Relaxed structures from a DFT study of hexafluorobutadiene adsorbed on β-Si3N4(0001) with 6.0 F and 6.0 NH per nm²

They can include metastable forms and reference structures, such as a clean host or a free molecule. Learned potentials proposed many of the starting structures, and made any amorphous part.

A slab (C4F15H27N60Si45), relaxed in r2SCAN+rVV10 with the first 60 atoms held:
151
Lattice="13.1581 0 0 -6.5791 11.3953 0 0 0 29" pbc="T T F"
H 10.907 0.976 5
H 6.859 1.361 5
H 1.971 1.461 5
H 4.328 4.775 5
H 0.28 5.159 5
H 8.55 5.26 5
H -2.251 8.573 5
H 6.859 8.957 5
H 1.971 9.058 5
H 4.546 1.866 5.36
H -0.657 2.727 5.36
H 9.268 3.005 5.359
H -2.033 5.664 5.36
H 5.922 6.525 5.36
H 2.689 6.803 5.359
H 4.546 9.463 5.36
H -0.657 10.323 5.36
H -3.89 10.602 5.359
N 8.772 0 6.197
Si 10.487 0.212 6.197
Si 7.731 1.379 6.197
Si 1.52 2.207 6.197
N -0.203 2.392 6.197
N 4.609 2.426 6.197
N 8.752 2.779 6.197
N 2.193 3.798 6.197
Si 3.908 4.011 6.197
Si 1.152 5.177 6.197
Si 8.099 6.006 6.197
N -1.97 6.225 6.197
N 6.376 6.191 6.197
N 2.173 6.577 6.197
N -4.386 7.597 6.197
Si -2.672 7.809 6.197
Si 7.731 8.975 6.197
Si 1.52 9.804 6.197
N -0.203 9.989 6.197
N 4.609 10.023 6.197
N -4.406 10.375 6.197
N 4.386 0 7.649
N 10.985 1.02 7.649
N 1.97 1.372 7.649
N 6.782 1.406 7.649
Si 5.059 1.591 7.649
Si -1.152 2.42 7.649
Si 9.251 3.586 7.649
N -2.193 3.799 7.649
N 4.406 4.818 7.649
N 0.203 5.205 7.649
N 8.549 5.171 7.649
Si -1.52 5.389 7.649
Si 5.427 6.218 7.649
Si 2.672 7.384 7.649
N 4.386 7.597 7.649
N -2.173 8.617 7.649
N 1.97 8.969 7.649
N 6.782 9.003 7.649
Si 5.059 9.188 7.649
Si -1.152 10.017 7.649
Si -3.908 11.183 7.649
N 8.771 0 9.104
Si 10.488 0.201 9.092
Si 7.739 1.386 9.091
Si 1.509 2.211 9.092
N -0.219 2.387 9.104
N 4.622 2.416 9.102
N 8.755 2.794 9.103
N 2.193 3.798 9.105
Si 3.91 3.999 9.093
Si 1.16 5.184 9.092
Si 8.088 6.011 9.092
N -1.958 6.215 9.104
N 6.36 6.185 9.105
N 2.177 6.592 9.105
N -4.386 7.598 9.104
Si -2.67 7.8 9.093
Si 7.739 8.983 9.093
Si 1.508 9.807 9.093
N -0.219 9.984 9.105
N 4.621 10.012 9.105
N -4.404 10.392 9.104
N 10.948 1.028 10.535
N 1.99 1.397 10.536
N 6.792 1.376 10.535
N 4.375 4.821 10.54
N 0.214 5.17 10.536
N 8.572 5.198 10.536
N -2.208 8.624 10.538
N 1.991 8.996 10.539
N 6.794 8.97 10.538
Si 5.075 1.587 10.567
Si -1.165 2.406 10.568
Si 9.245 3.604 10.567
Si -1.502 5.387 10.569
Si 5.417 6.204 10.573
Si 2.664 7.402 10.572
Si 5.077 9.186 10.572
Si -1.164 10.004 10.572
Si -3.916 11.198 10.572
N 4.385 0 10.668
N -2.193 3.8 10.667
N 4.386 7.596 10.675
N -0.148 2.356 11.944
N 4.601 2.489 11.945
N 8.694 2.745 11.941
N 6.438 6.15 11.948
N -1.969 6.294 11.943
N 2.108 6.542 11.947
N -0.146 9.957 11.949
N 4.612 10.098 11.946
N -4.465 10.34 11.949
Si 10.464 0.23 11.981
Si 7.732 1.355 11.975
Si 1.538 2.218 11.979
Si 3.882 4.021 11.979
Si 1.146 5.149 11.982
Si 8.126 6.016 11.982
Si -2.692 7.824 11.983
Si 7.73 8.95 11.983
Si 1.54 9.817 11.984
N 8.771 0.001 12.133
N 2.19 3.797 12.135
N -4.386 7.596 12.133
H 4.518 1.917 12.777
H -0.614 2.591 12.811
H 9.133 3.03 12.808
H -1.937 5.773 12.811
H 5.975 6.408 12.811
H 2.54 6.834 12.815
H 4.639 9.575 12.813
H -0.617 10.21 12.81
H -4.005 10.614 12.81
F 10.921 1.073 13.255
F 2.032 1.401 13.253
F 6.786 1.351 13.257
F 4.342 4.857 13.261
F 0.187 5.128 13.256
F 8.624 5.196 13.256
F -2.228 8.652 13.262
F 6.767 8.921 13.254
F 2.042 8.998 13.258
F 4.352 0.009 14.155
C 4.798 0.697 15.247
F 5.832 3.385 15.335
F 0.037 10.646 15.334
C 4.073 1.875 15.625
C 4.599 3.102 15.67
C 5.922 0.256 15.805
F 2.782 1.729 15.986
F 3.949 4.152 16.095
F 6.482 0.793 16.857

A slab (C4F15H27N60Si45), relaxed in r2SCAN+rVV10 with the first 60 atoms held:
151
Lattice="13.1581 0 0 -6.5791 11.3953 0 0 0 29" pbc="T T F"
H 10.907 0.976 5
H 6.859 1.361 5
H 1.971 1.461 5
H 4.328 4.775 5
H 0.28 5.159 5
H 8.55 5.26 5
H -2.251 8.573 5
H 6.859 8.957 5
H 1.971 9.058 5
H 4.546 1.866 5.36
H -0.657 2.727 5.36
H 9.268 3.005 5.359
H -2.033 5.664 5.36
H 5.922 6.525 5.36
H 2.689 6.803 5.359
H 4.546 9.463 5.36
H -0.657 10.323 5.36
H -3.89 10.602 5.359
N 8.772 0 6.197
Si 10.487 0.212 6.197
Si 7.731 1.379 6.197
Si 1.52 2.207 6.197
N -0.203 2.392 6.197
N 4.609 2.426 6.197
N 8.752 2.779 6.197
N 2.193 3.798 6.197
Si 3.908 4.011 6.197
Si 1.152 5.177 6.197
Si 8.099 6.006 6.197
N -1.97 6.225 6.197
N 6.376 6.191 6.197
N 2.173 6.577 6.197
N -4.386 7.597 6.197
Si -2.672 7.809 6.197
Si 7.731 8.975 6.197
Si 1.52 9.804 6.197
N -0.203 9.989 6.197
N 4.609 10.023 6.197
N -4.406 10.375 6.197
N 4.386 0 7.649
N 10.985 1.02 7.649
N 1.97 1.372 7.649
N 6.782 1.406 7.649
Si 5.059 1.591 7.649
Si -1.152 2.42 7.649
Si 9.251 3.586 7.649
N -2.193 3.799 7.649
N 4.406 4.818 7.649
N 0.203 5.205 7.649
N 8.549 5.171 7.649
Si -1.52 5.389 7.649
Si 5.427 6.218 7.649
Si 2.672 7.384 7.649
N 4.386 7.597 7.649
N -2.173 8.617 7.649
N 1.97 8.969 7.649
N 6.782 9.003 7.649
Si 5.059 9.188 7.649
Si -1.152 10.017 7.649
Si -3.908 11.183 7.649
N 8.772 0.001 9.104
Si 10.489 0.203 9.093
Si 7.738 1.386 9.093
Si 1.509 2.21 9.093
N -0.219 2.386 9.102
N 4.62 2.415 9.105
N 8.755 2.794 9.103
N 2.192 3.798 9.105
Si 3.908 4 9.092
Si 1.159 5.184 9.093
Si 8.09 6.009 9.093
N -1.957 6.215 9.104
N 6.361 6.185 9.104
N 2.176 6.592 9.104
N -4.385 7.597 9.104
Si -2.669 7.799 9.093
Si 7.74 8.982 9.092
Si 1.51 9.809 9.092
N -0.219 9.983 9.104
N 4.622 10.014 9.103
N -4.403 10.391 9.105
N 10.953 1.026 10.539
N 1.99 1.398 10.539
N 6.793 1.371 10.537
N 4.37 4.826 10.536
N 0.214 5.175 10.539
N 8.573 5.197 10.538
N -2.207 8.623 10.538
N 1.995 8.996 10.536
N 6.794 8.969 10.536
Si 5.077 1.588 10.571
Si -1.162 2.407 10.569
Si 9.244 3.601 10.571
Si -1.504 5.387 10.571
Si 5.416 6.204 10.568
Si 2.666 7.402 10.567
Si 5.077 9.184 10.567
Si -1.162 10.002 10.571
Si -3.915 11.199 10.572
N 4.386 -0.001 10.674
N -2.193 3.799 10.666
N 4.387 7.597 10.667
N -0.143 2.364 11.944
N 4.611 2.5 11.945
N 8.688 2.744 11.943
N 6.435 6.154 11.943
N -1.973 6.292 11.947
N 2.116 6.545 11.943
N -0.14 9.949 11.946
N 4.609 10.09 11.942
N -4.472 10.341 11.946
Si 10.466 0.225 11.982
Si 7.728 1.353 11.983
Si 1.542 2.221 11.982
Si 3.885 4.029 11.981
Si 1.152 5.156 11.982
Si 8.121 6.017 11.982
Si -2.694 7.823 11.982
Si 7.727 8.947 11.981
Si 1.547 9.816 11.981
N 8.773 0.001 12.135
N 2.193 3.801 12.136
N -4.387 7.596 12.135
H 4.644 1.979 12.812
H -0.602 2.687 12.786
H 9.13 3.028 12.809
H -1.981 5.749 12.803
H 5.966 6.387 12.81
H 2.553 6.833 12.809
H 4.635 9.566 12.808
H -0.605 10.198 12.81
H -4.027 10.623 12.811
F 10.937 1.038 13.271
F 6.762 1.322 13.251
F 2.042 1.401 13.257
F 4.347 4.869 13.256
F 0.207 5.15 13.265
F 8.604 5.205 13.267
F -2.235 8.665 13.257
F 6.769 8.926 13.256
F 2.046 8.997 13.255
F -2.157 3.748 13.939
F 8.586 2.818 15.111
F 0.003 2.84 15.243
C 10.889 3.339 15.234
C -1.171 2.866 15.818
C 9.577 3.421 15.805
C 9.264 4.031 16.947
F -1.138 2.394 17.037
F 8.069 4.021 17.476
F 10.127 4.684 17.686

A slab (C4F15H27N60Si45), relaxed in r2SCAN+rVV10 with the first 60 atoms held:
151
Lattice="13.1581 0 0 -6.5791 11.3953 0 0 0 29" pbc="T T F"
H 10.907 0.976 5
H 6.859 1.361 5
H 1.971 1.461 5
H 4.328 4.775 5
H 0.28 5.159 5
H 8.55 5.26 5
H -2.251 8.573 5
H 6.859 8.957 5
H 1.971 9.058 5
H 4.546 1.866 5.36
H -0.657 2.727 5.36
H 9.268 3.005 5.359
H -2.033 5.664 5.36
H 5.922 6.525 5.36
H 2.689 6.803 5.359
H 4.546 9.463 5.36
H -0.657 10.323 5.36
H -3.89 10.602 5.359
N 8.772 0 6.197
Si 10.487 0.212 6.197
Si 7.731 1.379 6.197
Si 1.52 2.207 6.197
N -0.203 2.392 6.197
N 4.609 2.426 6.197
N 8.752 2.779 6.197
N 2.193 3.798 6.197
Si 3.908 4.011 6.197
Si 1.152 5.177 6.197
Si 8.099 6.006 6.197
N -1.97 6.225 6.197
N 6.376 6.191 6.197
N 2.173 6.577 6.197
N -4.386 7.597 6.197
Si -2.672 7.809 6.197
Si 7.731 8.975 6.197
Si 1.52 9.804 6.197
N -0.203 9.989 6.197
N 4.609 10.023 6.197
N -4.406 10.375 6.197
N 4.386 0 7.649
N 10.985 1.02 7.649
N 1.97 1.372 7.649
N 6.782 1.406 7.649
Si 5.059 1.591 7.649
Si -1.152 2.42 7.649
Si 9.251 3.586 7.649
N -2.193 3.799 7.649
N 4.406 4.818 7.649
N 0.203 5.205 7.649
N 8.549 5.171 7.649
Si -1.52 5.389 7.649
Si 5.427 6.218 7.649
Si 2.672 7.384 7.649
N 4.386 7.597 7.649
N -2.173 8.617 7.649
N 1.97 8.969 7.649
N 6.782 9.003 7.649
Si 5.059 9.188 7.649
Si -1.152 10.017 7.649
Si -3.908 11.183 7.649
N 8.771 0 9.105
Si 10.488 0.202 9.092
Si 7.738 1.386 9.092
Si 1.51 2.21 9.093
N -0.218 2.387 9.104
N 4.622 2.416 9.103
N 8.756 2.794 9.103
N 2.194 3.798 9.105
Si 3.91 4 9.094
Si 1.161 5.184 9.092
Si 8.088 6.011 9.092
N -1.958 6.215 9.103
N 6.36 6.185 9.105
N 2.177 6.593 9.105
N -4.387 7.598 9.104
Si -2.67 7.799 9.092
Si 7.739 8.983 9.093
Si 1.509 9.807 9.093
N -0.218 9.984 9.103
N 4.62 10.012 9.105
N -4.404 10.392 9.104
N 10.949 1.028 10.537
N 1.99 1.398 10.538
N 6.792 1.377 10.536
N 4.374 4.822 10.54
N 0.215 5.172 10.537
N 8.574 5.198 10.535
N -2.208 8.624 10.536
N 1.992 8.995 10.54
N 6.794 8.971 10.539
Si 5.074 1.588 10.57
Si -1.163 2.406 10.569
Si 9.247 3.605 10.566
Si -1.501 5.387 10.569
Si 5.417 6.202 10.573
Si 2.665 7.4 10.572
Si 5.077 9.185 10.572
Si -1.165 10.004 10.567
Si -3.916 11.199 10.573
N 4.384 0 10.666
N -2.191 3.799 10.667
N 4.386 7.596 10.675
N -0.145 2.356 11.945
N 4.602 2.49 11.948
N 8.696 2.746 11.941
N 6.44 6.15 11.946
N -1.968 6.294 11.943
N 2.109 6.543 11.948
N -0.147 9.959 11.943
N 4.609 10.096 11.947
N -4.464 10.34 11.95
Si 10.463 0.23 11.981
Si 7.732 1.358 11.976
Si 1.541 2.218 11.983
Si 3.885 4.022 11.984
Si 1.148 5.149 11.982
Si 8.127 6.017 11.981
Si -2.691 7.823 11.98
Si 7.731 8.949 11.983
Si 1.538 9.819 11.98
N 8.77 0.002 12.133
N 2.192 3.798 12.135
N -4.384 7.597 12.133
H 4.548 1.933 12.793
H -0.612 2.598 12.811
H 9.136 3.031 12.807
H -1.935 5.775 12.811
H 5.975 6.392 12.813
H 2.566 6.812 12.81
H 4.651 9.578 12.816
H -0.624 10.217 12.799
H -3.995 10.605 12.809
F 10.921 1.07 13.258
F 2.031 1.404 13.261
F 6.786 1.355 13.259
F 4.343 4.868 13.257
F 0.188 5.126 13.255
F 8.626 5.196 13.254
F -2.222 8.653 13.255
F 6.767 8.921 13.254
F 2.021 9.004 13.268
F -2.194 11.378 14.126
C 5.15 0.03 15.257
F 4.808 2.328 15.316
F 1.405 10.95 15.448
C -0.798 10.206 15.669
C 5.304 1.226 15.818
C 0.524 10.032 15.756
F -1.594 9.169 16.002
F 1.084 8.938 16.196
F 5.993 1.446 16.907

A slab (C4F15H27N60Si45), relaxed in r2SCAN+rVV10 with the first 60 atoms held:
151
Lattice="13.1581 0 0 -6.5791 11.3953 0 0 0 29" pbc="T T F"
H 10.907 0.976 5
H 6.859 1.361 5
H 1.971 1.461 5
H 4.328 4.775 5
H 0.28 5.159 5
H 8.55 5.26 5
H -2.251 8.573 5
H 6.859 8.957 5
H 1.971 9.058 5
H 4.546 1.866 5.36
H -0.657 2.727 5.36
H 9.268 3.005 5.359
H -2.033 5.664 5.36
H 5.922 6.525 5.36
H 2.689 6.803 5.359
H 4.546 9.463 5.36
H -0.657 10.323 5.36
H -3.89 10.602 5.359
N 8.772 0 6.197
Si 10.487 0.212 6.197
Si 7.731 1.379 6.197
Si 1.52 2.207 6.197
N -0.203 2.392 6.197
N 4.609 2.426 6.197
N 8.752 2.779 6.197
N 2.193 3.798 6.197
Si 3.908 4.011 6.197
Si 1.152 5.177 6.197
Si 8.099 6.006 6.197
N -1.97 6.225 6.197
N 6.376 6.191 6.197
N 2.173 6.577 6.197
N -4.386 7.597 6.197
Si -2.672 7.809 6.197
Si 7.731 8.975 6.197
Si 1.52 9.804 6.197
N -0.203 9.989 6.197
N 4.609 10.023 6.197
N -4.406 10.375 6.197
N 4.386 0 7.649
N 10.985 1.02 7.649
N 1.97 1.372 7.649
N 6.782 1.406 7.649
Si 5.059 1.591 7.649
Si -1.152 2.42 7.649
Si 9.251 3.586 7.649
N -2.193 3.799 7.649
N 4.406 4.818 7.649
N 0.203 5.205 7.649
N 8.549 5.171 7.649
Si -1.52 5.389 7.649
Si 5.427 6.218 7.649
Si 2.672 7.384 7.649
N 4.386 7.597 7.649
N -2.173 8.617 7.649
N 1.97 8.969 7.649
N 6.782 9.003 7.649
Si 5.059 9.188 7.649
Si -1.152 10.017 7.649
Si -3.908 11.183 7.649
N 8.772 0 9.104
Si 10.488 0.201 9.092
Si 7.738 1.385 9.093
Si 1.51 2.211 9.091
N -0.218 2.387 9.103
N 4.622 2.415 9.105
N 8.755 2.794 9.103
N 2.194 3.798 9.104
Si 3.91 4 9.094
Si 1.16 5.184 9.092
Si 8.088 6.01 9.093
N -1.958 6.214 9.104
N 6.36 6.186 9.105
N 2.177 6.592 9.105
N -4.386 7.598 9.105
Si -2.669 7.799 9.092
Si 7.739 8.983 9.093
Si 1.509 9.807 9.093
N -0.218 9.983 9.104
N 4.622 10.012 9.105
N -4.404 10.392 9.102
N 10.95 1.027 10.536
N 1.991 1.396 10.535
N 6.794 1.373 10.538
N 4.372 4.824 10.54
N 0.215 5.169 10.536
N 8.573 5.198 10.537
N -2.205 8.622 10.537
N 1.993 8.996 10.538
N 6.795 8.976 10.541
Si 5.077 1.587 10.572
Si -1.165 2.406 10.567
Si 9.244 3.603 10.569
Si -1.502 5.385 10.568
Si 5.416 6.203 10.572
Si 2.664 7.402 10.572
Si 5.077 9.186 10.572
Si -1.161 10.002 10.572
Si -3.911 11.199 10.567
N -2.194 3.798 10.666
N 4.386 7.597 10.674
N -2.192 11.394 10.666
N -0.146 2.358 11.941
N 4.608 2.491 11.948
N 8.693 2.745 11.943
N 6.438 6.153 11.947
N -1.967 6.291 11.944
N 2.108 6.542 11.946
N -0.143 9.955 11.949
N 4.613 10.097 11.948
N -4.455 10.337 11.945
Si 10.464 0.23 11.982
Si 7.729 1.354 11.983
Si 1.539 2.22 11.975
Si 3.887 4.021 11.985
Si 1.148 5.149 11.981
Si 8.125 6.016 11.982
Si -2.689 7.82 11.98
Si 7.736 8.95 11.98
Si 1.542 9.817 11.983
N 8.772 0.001 12.135
N 2.193 3.797 12.134
N -4.383 7.595 12.136
H 4.627 1.958 12.81
H -0.612 2.594 12.808
H 9.126 3.035 12.811
H -1.936 5.771 12.812
H 5.97 6.383 12.815
H 2.544 6.829 12.813
H 4.625 9.569 12.812
H -0.61 10.216 12.81
H -3.921 10.555 12.779
F 10.927 1.071 13.256
F 6.78 1.345 13.262
F 2.015 1.402 13.258
F 4.346 4.864 13.259
F 0.19 5.125 13.255
F 8.622 5.196 13.256
F -2.228 8.654 13.254
F 6.784 8.933 13.264
F 2.047 8.996 13.254
F -2.173 11.365 14.145
C 3.606 0.022 15.25
F 3.948 2.321 15.306
F -5.815 10.961 15.372
C -3.623 10.203 15.648
C -4.948 10.041 15.706
C 3.435 1.222 15.799
F -2.843 9.162 16.006
F 7.634 8.954 16.144
F 2.71 1.45 16.863
